Relaxed structures: Fm-3m NaBr(110) on F-43m CdTe(110)

4 cells of NaBr(110) on 3 of CdTe(110), with [1-10] along [1-1-2]; the film is strained by −4.0% and −4.0% in the plane and +3.3% along its normal. The learned potential PET-MAD placed the film on the substrate, for up to three pairs of terminations. DFT then relaxed up to 6 Å on each side of the interface, with the rest of the substrate held and the rest of the film rigid, and the same atoms of each slab alone.

The interface (36 Br, 30 Cd, 36 Na and 30 Te atoms), relaxed in r2SCAN+rVV10:
132
Lattice="4.6152 6.5269 0 -9.2304 6.5269 0 0 0 56" pbc="T T F"
Te -4.618 5.041 7.432
Te -0.002 5.041 7.432
Te -4.618 11.568 7.432
Cd -2.311 3.733 8.238
Cd 2.304 3.733 8.238
Cd -2.311 10.26 8.238
Cd -4.616 6.459 9.852
Cd -0.001 6.459 9.852
Cd -4.616 12.986 9.852
Te -6.926 8.105 9.98
Te -2.31 8.105 9.98
Te 2.305 8.106 9.98
Cd -2.308 3.264 12.243
Cd 2.308 3.264 12.243
Te -4.615 4.895 12.243
Te 0 4.895 12.243
Cd -2.308 9.79 12.243
Te -4.615 11.422 12.243
Cd 0 0 14.55
Te -2.308 1.632 14.55
Cd -4.615 6.527 14.55
Cd 0 6.527 14.55
Te -6.923 8.159 14.55
Te -2.308 8.159 14.55
Cd -2.308 3.264 16.858
Cd 2.308 3.264 16.858
Te -4.615 4.895 16.858
Te 0 4.895 16.858
Cd -2.308 9.79 16.858
Te -4.615 11.422 16.858
Cd 0 0 19.166
Te -2.308 1.632 19.166
Cd -4.615 6.527 19.166
Cd 0 6.527 19.166
Te -6.923 8.159 19.166
Te -2.308 8.159 19.166
Cd -2.308 3.264 21.473
Cd 2.308 3.263 21.473
Te -4.615 4.895 21.473
Te 0 4.895 21.473
Cd -2.308 9.79 21.473
Te -4.615 11.422 21.473
Cd 0 0 23.781
Te -2.308 1.632 23.781
Cd -4.615 6.527 23.781
Cd 0 6.527 23.781
Te -6.923 8.159 23.781
Te -2.308 8.159 23.781
Te -4.583 4.749 25.968
Cd -2.445 9.878 25.997
Cd -2.206 3.233 26.106
Te -4.723 11.498 26.131
Te 0.068 4.916 26.151
Cd -6.875 9.671 26.171
Cd -0.056 7.192 27.791
Cd -4.455 6.571 28.025
Cd -0.063 0.187 28.372
Te -6.81 8.009 28.421
Te -2.438 8.431 28.357
Te -2.299 1.879 28.604
Br -3.802 5.518 30.84
Br -5.362 11.857 30.802
Na -1.525 3.771 31.237
Na -3.125 10.064 31.157
Na 1.445 6.893 31.411
Na -6.035 7.276 31.37
Br 0.887 2.368 31.545
Br -0.854 8.492 31.558
Na 0.012 0.492 33.412
Br -6.919 5.395 33.396
Br -0.029 5.382 33.447
Na -2.332 7.018 33.399
Br -4.596 8.717 33.381
Br -2.3 2.124 33.536
Na -4.607 3.785 33.451
Na 2.289 3.763 33.488
Br 1.175 2.112 35.648
Na -1.125 3.754 35.608
Br -3.452 5.402 35.571
Br 3.45 5.408 35.569
Na -5.756 7.031 35.569
Na 1.105 7.03 35.6
Br -1.183 8.672 35.641
Na -3.462 10.31 35.584
Na -0.003 0.503 37.757
Br -2.311 2.135 37.757
Na -4.618 3.767 37.757
Na 2.305 3.767 37.757
Br -6.926 5.399 37.757
Br -0.003 5.399 37.757
Na -2.311 7.03 37.757
Br -4.618 8.662 37.757
Br 1.151 2.135 39.908
Na -1.157 3.767 39.908
Br -3.464 5.399 39.908
Br 3.458 5.399 39.908
Na -5.772 7.03 39.908
Na 1.151 7.03 39.908
Br -1.157 8.662 39.908
Na -3.464 10.294 39.908
Na -0.003 0.503 42.059
Br -2.311 2.135 42.059
Na -4.618 3.767 42.059
Na 2.305 3.767 42.059
Br -6.926 5.399 42.059
Br -0.003 5.399 42.059
Na -2.311 7.03 42.059
Br -4.618 8.662 42.059
Br 1.155 2.135 44.229
Na -1.153 3.767 44.165
Br -3.46 5.398 44.229
Br 3.462 5.398 44.229
Na -5.769 7.03 44.165
Na 1.154 7.03 44.165
Br -1.153 8.661 44.229
Na -3.461 10.294 44.165
Br -2.304 2.134 46.305
Br -6.919 5.397 46.305
Br 0.004 5.397 46.305
Br -4.612 8.661 46.305
Na 0.006 0.507 46.458
Na -4.609 3.77 46.458
Na 2.314 3.77 46.458
Na -2.301 7.034 46.458
Na -1.15 3.764 48.327
Na -5.765 7.028 48.327
Na 1.158 7.028 48.327
Na -3.458 10.291 48.327
Br 1.161 2.135 48.585
Br -3.454 5.398 48.585
Br 3.469 5.398 48.585
Br -1.146 8.662 48.585

The strained slab of Fm-3m NaBr(110) alone (36 Br and 36 Na atoms), relaxed in r2SCAN+rVV10:
72
Lattice="4.6152 6.5269 0 -9.2304 6.5269 0 0 0 30.72" pbc="T T F"
Br 1.158 2.125 6.684
Br -3.458 5.388 6.684
Br 3.465 5.388 6.684
Br -1.15 8.652 6.684
Na -1.15 3.759 6.939
Na -5.765 7.023 6.939
Na 1.157 7.023 6.939
Na -3.458 10.286 6.939
Na 0.002 0.496 8.81
Na -4.613 3.76 8.81
Na 2.31 3.76 8.81
Na -2.305 7.023 8.81
Br -2.304 2.128 8.962
Br -6.92 5.392 8.962
Br 0.003 5.392 8.962
Br -4.612 8.655 8.962
Br 1.153 2.127 11.04
Br -3.463 5.391 11.04
Br 3.46 5.391 11.04
Br -1.155 8.654 11.04
Na -1.154 3.762 11.099
Na -5.77 7.025 11.099
Na 1.153 7.025 11.099
Na -3.462 10.289 11.099
Na -0.004 0.497 13.208
Br -2.311 2.129 13.208
Na -4.619 3.761 13.208
Na 2.304 3.761 13.208
Br -6.927 5.393 13.208
Br -0.004 5.393 13.208
Na -2.311 7.024 13.208
Br -4.619 8.656 13.208
Br 1.15 2.129 15.359
Na -1.158 3.761 15.359
Br -3.465 5.393 15.359
Br 3.458 5.393 15.359
Na -5.773 7.024 15.359
Na 1.15 7.024 15.359
Br -1.158 8.656 15.359
Na -3.465 10.288 15.359
Na -0.004 0.497 17.51
Br -2.311 2.129 17.51
Na -4.619 3.761 17.51
Na 2.304 3.761 17.51
Br -6.927 5.393 17.51
Br -0.004 5.393 17.51
Na -2.311 7.024 17.51
Br -4.619 8.656 17.51
Na -1.154 3.761 19.616
Na -5.77 7.024 19.616
Na 1.153 7.024 19.616
Na -3.462 10.288 19.616
Br 1.154 2.129 19.681
Br -3.461 5.392 19.681
Br 3.462 5.392 19.681
Br -1.154 8.655 19.681
Br -2.305 2.128 21.757
Br -6.92 5.391 21.757
Br 0.003 5.391 21.757
Br -4.612 8.655 21.757
Na 0.005 0.501 21.909
Na -4.61 3.764 21.909
Na 2.313 3.764 21.909
Na -2.302 7.028 21.909
Na -1.151 3.758 23.779
Na -5.766 7.021 23.779
Na 1.157 7.022 23.779
Na -3.459 10.285 23.779
Br 1.161 2.129 24.036
Br -3.455 5.392 24.036
Br 3.468 5.392 24.036
Br -1.147 8.656 24.036
